Relaxed structures from a DFT study of the gas-phase abstraction NbBr5 + SiCl3 → NbBr4 + SiBrCl3

They can include metastable forms and fragments. Learned potentials proposed many of the starting structures.

The products' complex (5 Br, 3 Cl, 1 Nb and 1 Si atoms, doublet), relaxed in ωB97X-D3(BJ):
10
pbc="F F F"
Nb -0.574 -1.385 0.583
Br -0.217 -3.61 -0.284
Br -1.957 -1.855 2.508
Br 1.048 -0.271 -1.585
Br 1.541 -1.009 1.767
Br -2.34 -0.581 -0.915
Cl -0.205 2.872 -2.093
Si 0.708 1.731 -0.72
Cl 2.477 2.509 -0.189
Cl -0.482 1.598 0.927
